Relaxed point defects in La3BiO7 (Cmcm)

Each is one defect in a periodic cell, named by the atoms that it adds and removes. Nearby atoms may have rearranged, and its site needn't be the most stable one. Unless it was free, the lattice is the bulk crystal's, which may come from another functional.

One interstitial Cl atom (Bi6ClLa18O42, charge -1), loosely relaxed in r2SCAN:
67
Lattice="3.9281 -5.6017 -7.9956 3.9281 5.6017 -7.9956 7.8561 0 7.9956" pbc="T T T"
La 7.803 0.049 -12.03
O 7.858 -1.744 -10.688
La 5.985 -2.96 -10.057
O 11.811 0.829 -9.993
La 5.774 2.633 -9.985
O 7.833 1.37 -9.919
O 5.372 -1.377 -8.299
O 10.335 -1.401 -8.29
O 6.307 4.06 -8.185
Cl 7.849 -2.541 -7.982
Bi 11.797 0.022 -7.991
La 7.827 0.234 -7.801
O 6.073 -4.514 -7.724
O 5.503 1.375 -7.716
O 10.177 1.364 -7.733
O 3.902 -4.004 -6.029
La 5.777 -2.652 -6.003
La 9.896 -2.614 -6.005
O 3.94 -0.789 -5.996
O 11.727 -0.758 -5.99
O 7.845 1.613 -5.969
La 9.72 3.021 -5.983
O 3.904 4.21 -6.023
La 5.958 3.002 -5.939
O 7.825 -1.276 -5.671
O 6.261 -4.256 -4.241
O 9.392 -4.142 -4.229
O 5.521 1.312 -4.206
O 2.349 1.365 -4.248
O 10.189 1.442 -4.2
O 13.335 1.389 -4.229
Bi 7.888 -5.58 -3.996
Bi 3.908 -0.028 -3.987
Bi 11.732 0.038 -3.989
La 7.866 0.038 -3.88
O 2.309 -1.388 -3.779
O 13.236 -1.383 -3.773
O 9.526 4.3 -3.778
O 5.375 -1.496 -3.743
O 10.171 -1.344 -3.744
O 6.48 4.131 -3.735
O 11.738 -4.138 -2.045
La 5.992 -3.002 -2.001
La 9.692 -2.912 -1.986
O 3.898 0.737 -1.983
O 11.745 0.857 -1.985
La 5.775 2.62 -2.035
La 9.93 2.715 -1.98
O 11.806 4.105 -1.982
O 7.808 -1.489 -1.945
O 7.899 1.499 -1.91
O 5.341 -1.593 -0.235
O 10.155 -1.349 -0.198
O 9.479 4.265 -0.181
Bi 3.901 -0.086 0.001
La 7.876 0.034 0.032
Bi 11.748 0.025 0.005
O 9.381 -4.156 0.235
O 5.682 1.051 0.299
O 10.213 1.431 0.261
La 9.925 -2.606 2.004
O 7.855 -1.398 2.012
O 3.922 -0.8 2.022
La 9.683 3.007 2.028
O 7.841 1.597 2.059
La 7.85 0.03 4.002
La 7.859 0.004 7.975

One interstitial Cl atom (Bi6ClLa18O42, charge +1), loosely relaxed in r2SCAN:
67
Lattice="3.9281 -5.6017 -7.9956 3.9281 5.6017 -7.9956 7.8561 0 7.9956" pbc="T T T"
La 7.938 0.043 -11.973
La 6.067 -2.851 -10.089
O 7.874 -1.495 -10.086
La 5.791 2.542 -10.054
O 7.866 1.421 -10.016
O 11.813 0.784 -9.942
O 6.512 4.134 -8.315
O 5.53 -1.368 -8.23
O 9.817 -1.38 -8.137
Bi 11.474 -0.143 -8.044
Bi 3.933 -0.014 -8.002
La 7.792 0.012 -7.975
O 5.454 1.434 -7.79
O 10.072 1.375 -7.837
O 6.439 -4.209 -7.749
O 13.036 1.242 -7.424
Cl 14.209 0.014 -6.698
O 3.948 4.291 -6.167
La 9.855 -2.674 -5.958
La 5.824 -2.582 -5.974
O 11.585 -0.873 -6.021
O 3.973 -0.713 -5.982
O 7.826 1.562 -6.01
La 6.03 2.947 -5.987
La 9.746 2.93 -6
O 7.865 -1.389 -5.932
O 4.012 -3.752 -5.509
O 2.424 1.463 -4.269
O 6.414 -4.191 -4.21
O 9.496 -4.249 -4.154
O 10.148 1.326 -4.227
O 5.514 1.451 -4.204
O 13.215 1.455 -4.216
La 7.854 0.002 -3.978
Bi 11.748 -0.034 -4.032
Bi 3.958 0.055 -3.982
O 13.368 -1.367 -3.886
O 6.328 4.224 -3.777
O 9.476 4.193 -3.797
O 10.236 -1.458 -3.715
O 2.356 -1.302 -3.726
O 5.54 -1.312 -3.742
O 11.861 -4.15 -2.038
La 9.733 -2.978 -1.974
La 6.013 -2.943 -2.032
O 7.907 -1.57 -1.969
O 11.784 0.716 -2.012
O 3.95 0.836 -1.983
O 7.859 1.365 -2.037
La 9.921 2.583 -2.04
La 5.84 2.665 -1.981
O 11.819 4.058 -1.952
O 8.728 3.834 -0.461
La 0.644 -0.06 -0.346
O 10.275 -1.484 -0.172
O 5.632 -1.387 -0.21
Bi 4.087 -0.003 -0.004
La 7.872 -0.026 -0.029
O 10.186 1.337 0.189
O 5.638 1.369 0.2
La 9.629 2.89 1.929
O 7.862 -1.418 2.006
O 3.976 -0.79 1.987
O 7.843 1.496 2.041
La 9.98 -2.522 2.127
La 7.82 0.025 3.938
Bi 3.981 -0.017 4.014

One interstitial Cl atom (Bi6ClLa18O42, charge +3), loosely relaxed in r2SCAN:
67
Lattice="3.9281 -5.6017 -7.9956 3.9281 5.6017 -7.9956 7.8561 0 7.9956" pbc="T T T"
Cl 9.206 0.257 -13.344
La 7.245 -0.176 -11.552
O 11.777 0.821 -10.054
La 5.965 -3.099 -9.926
O 7.797 -1.583 -9.886
O 7.835 1.429 -9.949
La 5.771 2.7 -9.948
O 5.437 -1.328 -8.297
O 10.249 -1.371 -8.25
O 6.237 4.275 -8.184
Bi 11.83 0.001 -8.017
La 8.088 0.06 -7.963
O 10.272 1.401 -7.817
O 6.386 -4.118 -7.72
O 5.314 1.519 -7.742
La 5.875 -2.314 -6.16
O 7.882 1.535 -6.062
La 9.955 -2.679 -6.031
O 7.924 -1.382 -6.03
O 3.889 -0.751 -6.027
O 11.812 -0.819 -6.02
La 6.055 2.915 -6.003
La 9.766 2.957 -6.038
O 4.205 -4.22 -5.87
O 3.926 4.375 -5.859
O 6.464 -4.19 -4.58
O 13.277 1.357 -4.262
O 9.506 -4.228 -4.221
O 2.372 1.396 -4.21
O 5.492 1.404 -4.226
O 10.128 1.366 -4.243
Bi 3.937 0.002 -4.007
La 7.877 0.009 -3.984
Bi 11.671 -0.02 -4.032
O 5.525 -1.394 -3.86
O 2.385 -1.413 -3.796
O 10.111 -1.388 -3.824
O 6.431 4.234 -3.775
O 9.611 4.181 -3.822
O 13.147 -1.513 -3.69
O 11.748 -4.234 -2.002
La 5.995 -2.909 -2.046
La 9.708 -2.925 -2.01
O 7.836 -1.516 -2.016
O 3.93 0.75 -1.998
O 11.787 0.799 -2.046
O 7.847 1.435 -2.022
La 5.781 2.61 -2.001
La 9.919 2.594 -2.036
O 11.783 4.078 -2.014
O 5.462 -1.436 -0.271
O 9.465 4.209 -0.261
O 10.195 -1.401 -0.216
La 11.685 5.474 -0.204
Bi 3.948 0.005 0.013
La 7.859 -0.003 -0.044
Bi 11.726 0.039 -0.041
O 9.501 -4.237 0.235
O 5.565 1.35 0.19
O 10.122 1.381 0.167
La 9.925 -2.601 1.994
O 7.961 -1.478 1.97
O 4.033 -0.819 2
O 7.901 1.521 2
La 9.711 2.902 1.987
La 7.909 0.002 3.943
Bi 4.127 -0.079 4.009

One interstitial Cl atom (Bi6ClLa18O42, atomic moments summing to 0.9 μB), loosely relaxed in r2SCAN:
67
Lattice="3.9281 -5.6017 -7.9956 3.9281 5.6017 -7.9956 7.8561 0 7.9956" pbc="T T T"
La 7.532 -0.146 -11.922
O 7.803 -1.522 -10.09
O 7.84 1.403 -10.08
La 5.79 2.664 -9.988
La 5.998 -3.023 -9.927
O 11.785 0.758 -9.945
O 6.462 4.238 -8.299
O 10.098 -1.4 -8.19
O 5.53 -1.328 -8.207
La 7.861 0.034 -7.993
Bi 11.686 -0.041 -7.977
O 6.96 -3.739 -7.798
O 10.146 1.373 -7.799
O 5.441 1.457 -7.79
Cl 5.595 -5.327 -6.012
O 3.797 -3.991 -5.998
La 9.809 -2.767 -5.997
La 5.873 -2.523 -6
O 7.873 -1.311 -6.009
O 11.688 -0.868 -5.995
O 3.907 -0.761 -6.004
O 7.808 1.578 -6.032
La 5.97 3.007 -6.007
La 9.698 2.953 -6.01
O 3.696 3.952 -5.998
O 5.441 1.447 -4.259
O 6.943 -3.744 -4.19
O 2.273 1.339 -4.165
O 13.297 1.329 -4.247
O 10.154 1.351 -4.237
O 9.681 -4.299 -4.094
Bi 3.911 0.017 -4.011
La 7.835 0.005 -4
Bi 11.702 -0.043 -4.008
O 2.38 -1.429 -3.786
O 10.14 -1.422 -3.789
O 5.514 -1.339 -3.797
O 9.503 4.188 -3.769
O 13.25 -1.448 -3.725
O 6.44 4.253 -3.713
O 7.84 1.439 -2.055
La 6.022 -2.956 -2.04
La 9.683 -2.971 -1.993
O 7.864 -1.501 -1.968
O 3.954 0.777 -2.035
O 11.766 0.771 -2.021
La 9.902 2.582 -2.034
La 5.773 2.658 -2.016
O 11.77 -4.221 -1.859
O 11.75 4.042 -1.931
O 9.308 4.148 -0.258
O 10.279 -1.455 -0.228
O 5.576 -1.41 -0.243
La 11.438 5.44 -0.063
Bi 4.071 0.043 -0.024
La 7.828 -0.022 -0.036
Bi 11.775 0.012 -0.011
O 5.763 1.313 0.104
O 10.143 1.325 0.191
O 9.363 -4.287 0.287
La 9.866 -2.587 1.996
O 7.871 -1.476 2.009
O 4.167 -0.722 1.996
O 7.776 1.431 2.03
La 9.578 2.844 2.01
Bi 4.058 0.04 4.021
La 7.838 -0.011 4.021

One interstitial Cl atom (Bi6ClLa18O42, charge +2, atomic moments summing to 0.9 μB), loosely relaxed in r2SCAN:
67
Lattice="3.9281 -5.6017 -7.9956 3.9281 5.6017 -7.9956 7.8561 0 7.9956" pbc="T T T"
La 7.976 -0.051 -11.885
La 6.051 -2.869 -10.082
O 7.877 -1.499 -10.079
O 7.869 1.411 -10.028
La 5.787 2.561 -10.044
O 11.798 0.796 -9.942
O 6.498 4.147 -8.301
O 5.532 -1.373 -8.222
O 9.856 -1.381 -8.146
Bi 11.504 -0.127 -8.03
Bi 3.935 -0.012 -8.002
La 7.788 0.023 -7.983
O 6.462 -4.183 -7.753
O 5.459 1.427 -7.786
O 10.101 1.382 -7.813
O 13.093 1.262 -7.409
Cl 14.236 0.046 -6.624
O 3.936 4.306 -6.102
O 4.043 -3.957 -6.03
La 9.874 -2.674 -5.963
La 5.855 -2.569 -5.978
O 7.809 -1.439 -5.958
O 11.606 -0.858 -6.01
O 3.971 -0.752 -5.984
O 7.826 1.54 -6.012
La 6.023 2.922 -5.993
La 9.729 2.928 -5.982
O 2.437 1.456 -4.259
O 6.304 -4.213 -4.213
O 9.437 -4.223 -4.163
O 10.15 1.335 -4.211
O 5.54 1.415 -4.198
O 13.235 1.49 -4.242
Bi 3.963 0.042 -3.982
La 7.863 0 -3.961
Bi 11.76 -0.014 -4.029
Bi 7.871 5.595 -3.98
O 13.38 -1.349 -3.858
O 5.512 -1.368 -3.764
O 6.294 4.222 -3.767
O 9.446 4.209 -3.781
O 10.24 -1.447 -3.725
O 2.376 -1.333 -3.75
O 11.852 -4.142 -2.034
La 9.733 -2.957 -1.978
La 6.014 -2.933 -2.005
O 7.898 -1.547 -1.985
O 11.796 0.732 -2.012
O 3.955 0.816 -1.983
O 7.867 1.386 -2.033
La 5.837 2.631 -1.976
La 9.934 2.604 -2.024
O 11.827 4.08 -1.971
O 8.849 3.904 -0.391
La 0.639 -0.04 -0.324
O 10.244 -1.455 -0.171
O 5.628 -1.39 -0.188
Bi 4.086 -0.003 0.006
La 7.869 -0.012 -0.028
O 10.197 1.345 0.202
O 5.642 1.365 0.203
La 9.634 2.891 1.947
O 7.854 -1.412 2.011
O 3.947 -0.791 2
La 9.904 -2.454 2.107
O 7.837 1.498 2.057
La 7.778 0.034 3.97
